Relaxed structures: P63/mmc SrIn2P2(0001) on R-3c Al2O3(01-12)

5 cells of SrIn2P2(0001) on 3 of Al2O3(01-12), with [1-100] along [20-2-1]; the film is strained by +4.1% and −4.2% in the plane and +0.2% along its normal. The learned potential PET-MAD placed the film on the substrate, for up to three pairs of terminations. DFT then relaxed up to 6 Å on each side of the interface, with the rest of the substrate held and the rest of the film rigid, and the same atoms of each slab alone.

The interface (60 Al, 30 In, 90 O, 30 P and 15 Sr atoms), relaxed in r2SCAN+rVV10:
225
Lattice="4.7491 5.1145 0 -9.4981 5.1145 0 0 0 56" pbc="T T F"
O -1.608 1.017 6.846
O -5.515 3.575 6.848
O -0.766 3.575 6.848
O -6.357 6.132 6.846
O -1.608 6.132 6.846
O -5.515 8.689 6.848
Al -0.135 0.123 7.255
Al -2.239 2.68 7.255
Al -4.884 5.237 7.255
Al -0.135 5.237 7.255
Al -6.988 7.795 7.255
Al -2.239 7.795 7.255
O 0.93 1.597 7.761
O -3.304 4.154 7.761
O 1.445 4.154 7.761
O -3.819 6.712 7.761
O 0.93 6.712 7.761
O -3.304 9.268 7.761
Al -4.731 3.032 8.537
Al 0.019 3.032 8.537
Al -7.141 5.589 8.536
Al -2.392 5.589 8.536
Al 2.357 5.589 8.536
Al -4.731 8.146 8.537
O -1.639 2.291 8.985
O -5.484 4.849 8.986
O -0.735 4.849 8.986
O 4.014 4.849 8.986
O -6.388 7.406 8.985
O -1.639 7.406 8.985
O -4.013 3.118 10.262
O 0.736 3.118 10.262
O -7.86 5.676 10.262
O -3.111 5.676 10.262
O 1.638 5.676 10.262
O -4.013 8.232 10.262
Al -2.373 2.348 10.648
Al -4.75 4.905 10.649
Al -0.001 4.905 10.649
Al -7.122 7.462 10.648
Al -2.373 7.463 10.648
Al -4.75 10.02 10.649
O -0.92 1.233 11.356
O -6.203 3.791 11.356
O -1.454 3.791 11.356
O 3.295 3.791 11.356
O -5.669 6.348 11.356
O -0.92 6.348 11.356
Al -4.749 2.676 12.064
Al 0 2.676 12.064
Al -7.124 5.233 12.064
Al -2.375 5.233 12.064
Al 2.375 5.233 12.064
Al -4.749 7.79 12.064
O -3.102 1.909 12.419
O 1.647 1.909 12.419
O -4.022 4.466 12.419
O 0.727 4.466 12.419
O -3.102 7.023 12.419
O -4.022 9.58 12.419
O -0.727 2.763 13.764
O -6.396 5.32 13.764
O -1.647 5.32 13.764
O 3.102 5.32 13.764
O -5.476 7.878 13.764
O -0.727 7.878 13.764
Al -2.374 1.996 14.12
Al -4.749 4.553 14.12
Al 0 4.553 14.12
Al -7.124 7.11 14.12
Al -2.374 7.11 14.12
Al -4.749 9.668 14.12
O -3.295 3.438 14.827
O 1.454 3.438 14.827
O -8.578 5.995 14.827
O -3.829 5.995 14.827
O 0.92 5.995 14.827
O -3.295 8.553 14.827
Al 0 2.323 15.536
Al -7.124 4.881 15.536
Al -2.374 4.881 15.536
Al 2.374 4.881 15.536
Al -4.749 7.438 15.536
Al 0 7.438 15.536
O -1.647 1.556 15.891
O -5.476 4.113 15.891
O -0.727 4.113 15.891
O -6.396 6.671 15.891
O -1.647 6.671 15.891
O -5.476 9.228 15.891
O -4.022 2.411 17.236
O 0.727 2.411 17.236
O -7.851 4.968 17.236
O -3.102 4.968 17.236
O 1.647 4.968 17.236
O -4.022 7.525 17.236
Al -2.375 1.643 17.591
Al -4.749 4.201 17.591
Al 0 4.201 17.591
Al -7.124 6.758 17.591
Al -2.374 6.758 17.591
Al -4.749 9.315 17.591
O -0.915 0.524 18.281
O -1.458 3.089 18.29
O -5.67 5.645 18.302
O -0.924 5.644 18.289
O -6.197 8.191 18.297
O -1.458 8.202 18.297
Al -0.003 1.969 18.987
Al -7.121 4.523 19.01
Al -2.379 4.532 19.004
Al 2.377 4.52 19
Al -4.747 7.087 19.014
Al 0.007 7.078 19.01
O -4.026 3.772 19.373
O 0.73 3.756 19.366
O -7.861 6.303 19.376
O -3.108 6.323 19.396
O 1.651 6.304 19.362
O -4.016 8.872 19.413
O -0.721 2.019 20.649
O -6.398 4.625 20.713
O -1.626 4.638 20.684
O 3.098 4.561 20.673
O -5.488 7.139 20.713
O -0.717 7.149 20.685
Al -4.74 3.809 21.102
Al 0.023 3.856 21.075
Al 2.381 6.35 21.076
Al -7.15 6.39 21.07
Al -2.331 6.418 21.098
Al -4.766 8.998 21.123
O -3.261 2.742 21.734
O 1.448 2.684 21.807
O 0.931 5.282 21.809
O -8.527 5.276 21.932
O -3.782 5.28 21.883
O -3.293 7.821 21.886
Al -0.106 1.663 22.399
Al -2.279 4.169 22.383
Al -4.808 6.753 22.384
Al -7.01 4.164 22.48
Al 2.365 4.184 22.577
Al 0.047 6.787 22.573
O -5.485 3.331 22.77
O -0.769 3.328 22.761
O 3.176 5.857 22.752
O -1.573 5.875 22.915
O -5.487 8.445 22.859
O -6.263 5.848 22.966
In -3.096 1.952 24.814
In 0.957 3.51 24.916
In -5.18 9.347 24.993
In -1.937 6.243 25.074
In -5.856 5.422 25.164
P -2.751 8.647 25.537
P -0.704 1.56 25.895
P -3.612 4.53 25.903
P -6.441 7.567 26.346
P 0.131 5.581 26.402
Sr -5.179 2.841 28.086
Sr -1.425 3.758 28.061
Sr 2.417 4.87 28.103
Sr -8.098 5.899 28.091
Sr -4.187 6.886 28.111
P -2.961 2.072 30.001
P 0.838 3.095 30.001
P -5.811 5.141 30.001
P -2.011 6.164 30.001
P -4.861 9.233 30.001
In -0.731 1.35 31.136
In -3.58 4.419 31.136
In 0.219 5.442 31.136
In -6.43 7.488 31.136
In -2.63 8.511 31.136
In -0.733 1.357 33.914
In -3.582 4.426 33.914
In 0.217 5.449 33.914
In -6.432 7.495 33.914
In -2.632 8.517 33.914
P -2.963 2.079 35.047
P 0.836 3.102 35.047
P -5.812 5.148 35.047
P -2.013 6.171 35.047
P -4.862 9.239 35.047
Sr -1.386 3.801 36.999
Sr 2.413 4.824 36.999
Sr -8.035 5.847 36.999
Sr -4.236 6.87 36.999
Sr -0.437 7.893 36.999
P -0.759 1.437 38.953
P -3.608 4.506 38.953
P 0.191 5.529 38.953
P -6.458 7.574 38.953
P -2.658 8.597 38.953
In -2.988 2.158 40.089
In 0.811 3.181 40.089
In -5.838 5.227 40.089
In -2.039 6.25 40.089
In -4.888 9.319 40.089
In -2.988 2.154 42.869
In 0.811 3.177 42.869
In -5.837 5.223 42.869
In -2.038 6.245 42.869
In -4.888 9.314 42.869
P -0.758 1.431 44.008
P -3.608 4.5 44.008
P 0.192 5.523 44.008
P -6.457 7.569 44.008
P -2.658 8.592 44.008
Sr -1.379 3.774 45.989
Sr 2.421 4.797 45.989
Sr -8.027 5.82 45.989
Sr -4.228 6.843 45.989
Sr -0.429 7.866 45.989
P -2.946 2.03 47.918
P 0.854 3.053 47.918
P -5.795 5.098 47.918
P -1.996 6.121 47.918
P -4.845 9.19 47.918
In -0.707 1.284 49.126
In -3.556 4.353 49.126
In 0.243 5.376 49.126
In -6.405 7.422 49.126
In -2.606 8.445 49.126

The strained slab of P63/mmc SrIn2P2(0001) alone (30 In, 30 P and 15 Sr atoms), relaxed in r2SCAN+rVV10:
75
Lattice="4.7491 5.1145 0 -9.4981 5.1145 0 0 0 38.4" pbc="T T F"
In -2.948 2.286 6.764
In -5.795 5.178 6.798
In -4.824 9.323 7.374
In 0.797 3.164 7.853
In -2.072 6.187 7.886
P 0.302 5.574 8.383
P -0.816 1.394 8.464
P -3.678 4.466 8.52
P -6.417 7.589 8.457
P -2.589 8.568 8.49
Sr -7.983 5.779 10.425
Sr -5.133 2.791 10.46
Sr -1.419 3.768 10.485
Sr 2.446 4.837 10.498
Sr -4.275 6.846 10.464
P -2.938 2.028 12.414
P 0.862 3.051 12.414
P -5.787 5.097 12.414
P -1.988 6.12 12.414
P -4.837 9.188 12.414
In -0.707 1.306 13.548
In -3.557 4.374 13.548
In 0.243 5.397 13.548
In -6.406 7.443 13.548
In -2.607 8.466 13.548
In -0.709 1.313 16.326
In -3.559 4.381 16.326
In 0.241 5.404 16.326
In -6.408 7.45 16.326
In -2.609 8.473 16.326
P -2.939 2.035 17.46
P 0.86 3.057 17.46
P -5.789 5.103 17.46
P -1.99 6.126 17.46
P -4.839 9.195 17.46
Sr -1.363 3.757 19.412
Sr 2.436 4.78 19.412
Sr -8.012 5.803 19.412
Sr -4.212 6.826 19.412
Sr -0.413 7.848 19.412
P -0.735 1.393 21.366
P -3.585 4.461 21.366
P 0.214 5.484 21.366
P -6.434 7.53 21.366
P -2.635 8.553 21.366
In -2.965 2.114 22.502
In 0.834 3.137 22.502
In -5.814 5.183 22.502
In -2.015 6.205 22.502
In -4.864 9.274 22.502
In -2.964 2.11 25.281
In 0.835 3.132 25.281
In -5.814 5.178 25.281
In -2.014 6.201 25.281
In -4.864 9.27 25.281
P -0.735 1.387 26.421
P -3.584 4.456 26.421
P 0.215 5.479 26.421
P -6.434 7.524 26.421
P -2.634 8.547 26.421
Sr -1.355 3.73 28.401
Sr 2.444 4.753 28.401
Sr -8.004 5.776 28.401
Sr -4.205 6.799 28.401
Sr -0.405 7.822 28.401
P -2.922 1.985 30.33
P 0.877 3.008 30.33
P -5.771 5.054 30.33
P -1.972 6.077 30.33
P -4.822 9.146 30.33
In -0.683 1.24 31.538
In -3.532 4.309 31.538
In 0.267 5.332 31.538
In -6.382 7.377 31.538
In -2.583 8.4 31.538
